Relaxed surfaces of HgBa7Sr6O28 (P-1)

Miller indices refer to the conventional cell with roughly a = 7.6 Å, b = 10.3 Å, c = 10.1 Å, alpha = 60.0°, beta = 89.8°, gamma = 78.7°. A slab's termination, or an adsorbate's site, needn't be the most stable one. Unless it was free, the lattice is the bulk crystal's, which may come from another functional.

A (032) slab (28 Ba, 4 Hg, 112 O and 24 Sr atoms), relaxed in r2SCAN:
168
Lattice="7.5504 0 0 3.6506 26.493 0 0 0 27.2365" pbc="T T F"
O 7.453 3.742 7.885
O 7.73 7.252 7.939
O 3.249 11.655 7.933
O 3.659 15.198 7.863
O 3.824 22.813 7.883
O 7.217 26.266 7.89
O 3.688 3.735 7.989
O 7.41 15.025 7.976
O 3.433 19.147 8.007
O 7.582 22.597 7.972
O 6.932 10.808 8.109
O 7.101 18.548 8.056
O 7.132 0.365 8.238
O 3.476 7.269 8.216
Ba 1.788 1.746 8.543
Ba 5.658 5.73 8.588
Ba 1.794 9.415 8.606
Ba 5.431 13.138 8.566
Ba 9.286 17.108 8.604
Ba 5.602 20.691 8.568
Ba 9.393 24.66 8.594
Sr 1.734 5.439 8.79
Hg 5.563 9.425 8.831
Sr 9.33 13.456 8.815
Sr 5.475 16.801 8.781
Sr 9.455 21.018 8.812
Sr 5.466 2.09 8.854
Sr 5.74 24.377 8.857
O 7.603 11.555 9.176
O 7.741 19.213 9.229
O 3.84 0.051 9.333
O 4.14 7.98 9.312
O 3.961 26.123 9.302
O 7.447 3.689 9.375
O 7.713 7.311 9.429
O 3.464 11.49 9.401
O 3.638 15.099 9.352
O 3.809 18.748 9.401
O 3.758 22.698 9.368
O 3.571 3.738 9.48
O 7.361 15.202 9.459
O 7.575 22.714 9.458
O 5.621 5.711 11.204
O 9.321 13.207 11.242
O 5.595 13.295 11.187
O 5.343 17.271 11.246
O 5.597 20.838 11.205
O 5.484 2.035 11.274
O 2.01 5.531 11.317
O 1.551 9.155 11.267
O 9.06 16.717 11.335
O 9.478 20.685 11.257
O 5.63 24.514 11.307
O 1.474 1.445 11.364
O 5.296 9.763 11.403
O 9.12 24.351 11.395
Sr 7.492 7.356 11.921
Ba 7.455 11.249 11.94
Sr 3.658 11.609 11.897
Ba 7.486 18.828 11.92
Sr 7.377 22.538 11.945
Hg 3.681 26.467 11.85
Ba 7.542 3.701 11.983
Sr 3.887 3.921 11.995
Ba 3.726 7.646 12.035
Sr 7.437 14.911 11.982
Ba 3.68 15.245 11.983
Sr 3.763 19.103 11.97
Ba 3.705 22.768 11.968
Ba 7.438 26.473 11.982
O 2.134 2.131 12.485
O 2.083 9.75 12.521
O 9.792 25.067 12.492
O 5.879 9.175 12.646
O 5.828 16.776 12.569
O 9.64 17.345 12.554
O 5.502 2.063 12.748
O 5.651 5.659 12.68
O 5.526 13.196 12.658
O 9.348 13.309 12.712
O 5.6 20.751 12.678
O 9.201 20.966 12.687
O 1.76 5.812 12.756
O 5.874 24.313 12.751
O 3.824 3.747 14.525
O 3.862 11.244 14.48
O 7.67 14.992 14.488
O 3.399 19.236 14.486
O 7.621 22.583 14.549
O 7.646 3.86 14.578
O 7.293 7.88 14.59
O 7.521 11.397 14.556
O 3.672 22.798 14.559
O 7.344 0.28 14.668
O 3.539 7.306 14.716
O 7.03 18.481 14.745
O 7.182 26.204 14.682
O 3.488 14.925 14.752
Ba 1.896 9.41 15.201
Sr 9.285 13.134 15.242
Ba 1.942 1.811 15.253
Sr 5.736 2.144 15.255
Sr 1.963 5.447 15.34
Ba 5.717 5.806 15.296
Sr 5.68 9.7 15.315
Ba 5.63 13.355 15.254
Ba 9.384 17.076 15.255
Ba 5.568 20.781 15.269
Sr 9.446 21.011 15.291
Sr 5.509 24.446 15.267
Ba 9.336 24.72 15.317
Hg 5.591 17.081 15.386
O 7.877 7.293 15.833
O 7.702 19.197 15.842
O 4.112 0.338 15.901
O 3.612 11.525 15.92
O 4.147 15.61 15.873
O 3.643 19.035 15.93
O 3.851 3.848 15.994
O 7.577 3.761 16.05
O 4.071 7.901 15.969
O 7.551 11.345 16.032
O 7.688 15.02 15.962
O 3.675 22.711 16.032
O 7.344 22.864 15.979
O 3.93 26.277 15.99
O 5.811 1.853 17.777
O 2.158 5.565 17.836
O 5.459 9.744 17.807
O 2.05 13.318 17.757
O 9.248 20.835 17.778
O 5.464 24.8 17.836
O 1.983 1.957 17.884
O 1.482 9.076 17.925
O 5.725 13.366 17.862
O 9.332 17.005 17.904
O 5.311 17.426 17.935
O 5.515 20.851 17.869
O 9.081 24.336 18.007
O 5.569 5.501 18.06
Sr 3.842 3.6 18.422
Hg 7.609 7.63 18.406
Sr 3.887 11.616 18.447
Sr 7.706 14.966 18.383
Sr 3.532 19.172 18.38
Sr 7.367 22.53 18.425
Sr 0.147 0.255 18.456
Ba 3.828 7.64 18.63
Ba 7.514 11.325 18.649
Ba 7.43 18.889 18.642
Ba 7.537 26.441 18.633
Ba 7.741 3.918 18.67
Ba 3.834 15.309 18.693
Ba 3.671 22.858 18.668
O 2.146 9.787 19.02
O 6.04 16.691 18.998
O 6.24 6.247 19.127
O 1.934 13.321 19.248
O 5.84 24.402 19.23
O 9.722 25.001 19.18
O 5.762 2.03 19.261
O 2.373 5.4 19.303
O 5.442 9.803 19.298
O 9.605 17.283 19.346
O 9.241 20.951 19.265
O 1.963 1.858 19.373
O 5.719 13.314 19.351
O 5.448 20.736 19.353

A (021) slab (21 Ba, 3 Hg, 84 O and 18 Sr atoms), relaxed in r2SCAN with the first 60 atoms held:
126
Lattice="7.5504 0 0 -1.9287 17.3739 0 0 0 31.3975" pbc="T T F"
O 5.83 0.419 12.221
O 3.395 10.612 12.156
O -0.535 9.934 12.461
Ba 5.547 12.291 12.578
Sr 1.874 12.525 12.563
O -0.004 6.55 12.948
O 3.666 14.332 12.925
O -0.191 14.466 12.919
O 3.47 6.43 13.168
Ba 1.804 8.634 13.285
Hg 5.579 8.634 13.285
O 0.139 10.838 13.401
O -0.057 2.936 13.644
O 3.612 10.718 13.621
O 3.799 2.801 13.65
Sr 1.734 4.743 14.006
Ba 5.612 4.977 13.992
O 4.143 7.333 14.108
O 5.329 16.849 14.348
O 0.214 6.656 14.413
O 1.533 16.309 14.557
Ba 1.848 1.103 14.705
Sr 5.642 1.407 14.714
O 3.588 3.314 15.035
O -0.038 3.142 15.102
O 1.822 12.804 15.096
O 5.632 12.91 15.08
Ba 3.716 14.975 15.449
Sr -0.056 14.631 15.534
O -1.687 16.554 15.713
O 2.087 17.138 15.658
O 5.338 9.453 15.904
O 1.564 8.869 15.96
Sr 3.706 11.377 16.083
Ba -0.065 11.033 16.169
O 5.618 5.492 16.516
O 5.569 13.098 16.538
O 1.829 13.203 16.522
O 1.991 5.319 16.583
Sr -0.063 7.227 16.903
Ba 3.732 7.531 16.913
O 2.117 9.699 17.06
O 5.366 1.978 17.205
O 5.872 9.159 17.27
O 1.436 1.3 17.51
Ba -0.032 3.657 17.626
Sr 3.845 3.891 17.611
O 5.637 5.698 17.973
O 1.78 5.832 17.967
O 0.039 15.29 17.997
O 3.512 15.17 18.217
Hg 0 0 18.333
Ba 3.775 0 18.333
O 2.11 2.204 18.449
O 5.583 2.084 18.669
O 3.841 11.542 18.699
O -0.015 11.676 18.692
Ba 5.654 13.717 19.04
Sr 1.777 13.483 19.055
O 4.186 16.073 19.156
O 1.288 14.798 7.829
O 4.926 15.897 8.056
Ba -0.052 16.984 8.227
Hg 3.435 17.307 8.443
O 5.469 11.603 8.514
O 3.84 1.178 8.614
O 1.683 11.477 8.676
Ba 3.518 13.579 8.863
Sr -0.187 13.288 9.178
O 5.602 15.323 9.243
O 1.573 7.675 9.31
O 1.456 15.183 9.265
O 5.143 8.232 9.478
Ba -0.234 9.68 9.605
Sr 3.477 10.037 9.801
O 5.727 4.296 9.93
O 1.804 4.122 10.009
O 5.42 11.751 9.998
O 1.597 11.795 10.134
Ba 3.718 6.193 10.344
Sr 0.05 5.996 10.588
O 5.807 7.806 10.742
O 1.841 8.203 10.681
O 1.445 0.162 10.786
O 5.375 0.683 10.843
Sr 3.752 2.613 10.759
Ba -0.087 2.395 11.137
O 5.582 4.392 11.412
O 1.87 4.436 11.469
O -0.103 13.966 11.536
O 3.661 14.147 11.452
Ba 1.738 16.171 11.793
O 2.084 0.984 11.855
Sr 5.49 15.899 11.879
O -0.159 8.068 19.375
O 0.243 15.434 19.437
O 3.429 7.575 19.614
Ba 1.933 9.822 19.886
Sr 5.793 10.142 19.963
O 3.597 12.117 20.019
O 3.667 4.172 20.092
O 0.13 11.946 20.13
O -0.09 4.211 20.164
Sr 1.756 5.933 20.434
Ba 5.606 6.3 20.557
O 4.09 8.456 20.573
O 0.214 7.918 20.797
O 3.716 0.482 20.927
O 7.297 0.855 20.869
Sr 5.496 2.652 21.015
Ba 1.828 2.454 21.294
O 3.647 4.57 21.528
O 2.054 14.264 21.48
O -0.145 4.391 21.641
O 5.733 14.389 21.575
Sr 0.129 16.004 21.806
Ba 3.85 16.341 22.031
O 0.396 0.447 22.142
O 5.645 11.14 22.119
O 3.963 1.004 22.299
Sr 3.897 12.652 22.422
O 2.117 10.819 22.464
Ba -0.034 12.456 22.721
O 1.926 14.601 22.907
O 5.697 14.523 23.052
O 2.181 11.343 23.709

A (011) slab (14 Ba, 2 Hg, 56 O and 12 Sr atoms), relaxed in r2SCAN with the first 42 atoms held:
84
Lattice="7.5504 0 0 -1.9711 10.0013 0 0 0 33.3695" pbc="T T F"
O 3.462 0.986 12.927
Sr -0.098 9.046 12.924
O -0.293 1.558 13.019
O 5.527 7.216 13.016
Ba 3.673 9.386 13.023
O 1.786 7.315 13.055
O 0.242 0.615 14.049
Ba 1.848 2.783 14.149
O 3.799 4.782 14.096
O -0.057 4.901 14.158
O 4.015 1.147 14.296
Sr 5.642 3.041 14.31
Sr 1.734 6.278 15.383
O -0.004 8.372 15.382
O -0.038 4.343 15.521
Ba 5.612 6.487 15.489
O 3.47 8.157 15.511
O 3.588 4.526 15.55
Hg 0 0 16.724
Ba 3.775 0 16.724
O 1.436 1.538 16.67
O 5.366 2.277 16.748
O 0.214 7.724 16.7
O 4.143 8.463 16.778
O 2.11 1.844 17.937
O 1.991 5.475 17.898
O 5.618 5.658 17.927
Ba -0.032 3.514 17.96
O 5.583 1.629 18.066
Sr 3.845 3.723 18.065
Sr -0.063 6.96 19.138
O 1.564 8.854 19.153
O 5.637 5.1 19.29
Ba 3.732 7.218 19.299
O 1.78 5.219 19.352
O 5.338 9.387 19.399
Ba 1.906 0.615 20.425
O 3.793 2.686 20.393
O 0.052 2.785 20.433
O 5.872 8.443 20.429
Sr 5.677 0.955 20.524
O 2.117 9.015 20.521
O -0.557 6.484 7.881
O 4.025 3.793 7.99
Ba 1.963 5.271 7.967
O 3.316 7.448 8.024
Hg 5.52 5.04 8.062
O 5.764 0.717 9.136
O 0.111 6.878 9.138
Ba 5.508 8.557 9.136
O 1.848 0.533 9.175
O 3.419 6.869 9.398
Sr 1.832 8.843 9.476
Ba 3.813 2.32 10.24
O 1.482 3.956 10.152
O 5.707 0.147 10.514
O 1.857 0.143 10.62
Sr 0.041 1.901 10.578
O 5.285 4.452 10.768
O 1.946 3.87 11.567
Ba -0.117 5.634 11.635
O 1.77 7.702 11.639
O 5.866 3.435 11.69
O 5.572 7.782 11.652
Sr 3.627 5.953 11.792
Sr 1.864 4.123 21.66
O 3.529 6.054 21.73
O -0.176 6.524 21.702
O 0.057 2.178 21.765
O 3.63 2.279 21.78
Ba 5.626 4.282 22.118
O 0.249 5.689 22.831
O 3.792 9.75 22.755
Sr 5.682 8.074 22.919
Ba 1.881 7.774 23.017
O -0.045 9.848 22.968
O 4.03 6.201 23.092
Sr 3.891 1.253 24
O 2.126 3.244 24.046
O 5.637 2.763 24.094
O 3.777 9.411 24.199
Ba 0.028 1.468 24.346
O -0.048 9.234 24.306
O 2.229 2.681 25.262
